Relaxed structures: Fm-3m Cu(110) on I-42d AgInSe2(110)

6 cells of Cu(110) on 1 of AgInSe2(110), with [1-14] along [1-11]; the film is strained by −0.9% and −4.7% in the plane and +2.8% along its normal. The learned potential PET-MAD placed the film on the substrate, for up to three pairs of terminations. DFT then relaxed up to 6 Å on each side of the interface, with the rest of the substrate held and the rest of the film rigid, and the same atoms of each slab alone.

The interface (Ag11Cu60In11Se22), relaxed in r2SCAN+rVV10:
104
Lattice="7.312 0 0 -2.1758 6.9808 0 0 0 50.4" pbc="T T F"
Se 2.698 6.185 7.569
Se 0.02 2.693 8.117
In 6.842 0.235 8.698
Ag 2.326 3.939 8.742
Ag 1.826 6.789 9.946
In -1.106 3.61 10.249
Se -0.856 6.192 10.241
Se 3.831 2.529 10.324
Ag 7.294 0.004 12.396
Se 0.095 2.654 12.372
In 2.56 3.462 12.393
Se 2.64 6.073 12.387
Se 3.74 2.599 14.534
In 3.656 0 14.557
Ag -1.088 3.49 14.557
Se -0.976 6.127 14.58
In 0 0 16.724
Se 0.085 2.599 16.747
Ag 2.568 3.49 16.724
Se 2.68 6.127 16.701
Ag 3.656 0 18.89
Se 3.768 2.636 18.913
In -1.088 3.49 18.89
Se -1.003 6.09 18.867
Se 0.112 2.636 21.034
Ag 0 0 21.057
In 2.568 3.49 21.057
Se 2.653 6.09 21.08
In 3.656 0 23.224
Se 3.74 2.599 23.201
Ag -1.088 3.49 23.224
Se -0.976 6.127 23.247
Ag 2.38 3.616 25.169
Se 0.003 2.557 25.401
Se 2.62 6.187 25.415
In 5.104 6.954 25.374
Se 3.488 2.666 27.409
In 5.98 3.394 27.462
Se -1.003 5.987 27.451
Ag 3.659 0.065 27.689
Se -0.374 2.477 29.712
Ag -1.56 6.842 29.84
In 3.184 3.201 29.928
Se 2.304 5.916 29.941
Cu 0.971 3.912 31.315
Cu 5.833 0.514 31.361
Cu 5.271 2.887 31.428
Cu 4.441 5.177 31.404
Cu 0.41 6.299 31.419
Cu 1.806 1.619 31.497
Cu 3.13 3.395 32.641
Cu 3.865 1.095 32.71
Cu -0.899 4.603 32.737
Cu 2.378 5.726 32.711
Cu -1.619 6.889 32.66
Cu -0.179 2.227 32.81
Cu 5.856 0.491 33.978
Cu 1.849 1.66 34.024
Cu 5.114 2.837 34.009
Cu 1.122 3.991 33.958
Cu 4.38 5.14 33.992
Cu 0.383 6.332 34.008
Cu 3.85 1.083 35.291
Cu -0.176 2.246 35.314
Cu 3.107 3.408 35.283
Cu -0.892 4.573 35.28
Cu 2.386 5.737 35.286
Cu -1.638 6.894 35.272
Cu 5.847 0.5 36.577
Cu 1.832 1.661 36.587
Cu 5.118 2.829 36.58
Cu 1.109 3.994 36.581
Cu 4.405 5.154 36.577
Cu 0.376 6.316 36.585
Cu 3.839 1.082 37.882
Cu -0.179 2.245 37.882
Cu 3.114 3.409 37.882
Cu -0.904 4.572 37.882
Cu 2.389 5.735 37.882
Cu -1.63 6.899 37.882
Cu 5.848 0.499 39.153
Cu 1.83 1.663 39.153
Cu 5.123 2.826 39.153
Cu 1.105 3.99 39.153
Cu 4.398 5.153 39.153
Cu 0.379 6.317 39.153
Cu 3.839 1.086 40.423
Cu -0.18 2.249 40.423
Cu 3.114 3.413 40.423
Cu -0.905 4.576 40.423
Cu 2.388 5.74 40.423
Cu -1.63 6.903 40.423
Cu 5.847 0.502 41.735
Cu 1.828 1.665 41.735
Cu 5.122 2.829 41.735
Cu 1.103 3.992 41.735
Cu 4.396 5.156 41.735
Cu 0.378 6.319 41.735
Cu 3.837 1.084 42.928
Cu -0.181 2.247 42.928
Cu 3.112 3.411 42.928
Cu -0.907 4.574 42.928
Cu 2.387 5.738 42.928
Cu -1.632 6.901 42.928

The strained slab of Fm-3m Cu(110) alone (Cu60), relaxed in r2SCAN+rVV10:
60
Lattice="7.312 0 0 -2.1758 6.9808 0 0 0 25.6" pbc="T T F"
Cu 5.827 0.503 7.037
Cu 1.809 1.667 7.037
Cu 5.102 2.83 7.037
Cu 1.083 3.994 7.037
Cu 4.377 5.157 7.037
Cu 0.358 6.321 7.037
Cu 3.818 1.085 8.241
Cu -0.201 2.248 8.241
Cu 3.093 3.412 8.241
Cu -0.926 4.575 8.241
Cu 2.367 5.739 8.241
Cu -1.651 6.902 8.241
Cu 5.827 0.503 9.552
Cu 1.809 1.667 9.552
Cu 5.102 2.83 9.552
Cu 1.083 3.994 9.552
Cu 4.377 5.157 9.552
Cu 0.358 6.321 9.552
Cu 3.818 1.085 10.833
Cu -0.2 2.249 10.833
Cu 3.093 3.412 10.833
Cu -0.926 4.576 10.833
Cu 2.368 5.739 10.833
Cu -1.651 6.902 10.833
Cu 5.828 0.503 12.146
Cu 1.809 1.667 12.146
Cu 5.102 2.83 12.146
Cu 1.084 3.994 12.146
Cu 4.377 5.157 12.146
Cu 0.358 6.321 12.146
Cu 3.818 1.085 13.44
Cu -0.2 2.249 13.44
Cu 3.093 3.412 13.44
Cu -0.925 4.575 13.44
Cu 2.368 5.739 13.44
Cu -1.651 6.902 13.44
Cu 5.828 0.503 14.71
Cu 1.809 1.667 14.71
Cu 5.102 2.83 14.71
Cu 1.084 3.994 14.71
Cu 4.377 5.157 14.71
Cu 0.358 6.32 14.71
Cu 3.818 1.09 15.98
Cu -0.201 2.253 15.98
Cu 3.093 3.417 15.98
Cu -0.926 4.58 15.98
Cu 2.368 5.743 15.98
Cu -1.651 6.907 15.98
Cu 5.826 0.505 17.292
Cu 1.807 1.669 17.292
Cu 5.101 2.832 17.292
Cu 1.082 3.996 17.292
Cu 4.376 5.159 17.292
Cu 0.357 6.323 17.292
Cu 3.816 1.087 18.486
Cu -0.202 2.251 18.486
Cu 3.091 3.414 18.486
Cu -0.927 4.578 18.486
Cu 2.366 5.741 18.486
Cu -1.653 6.905 18.486
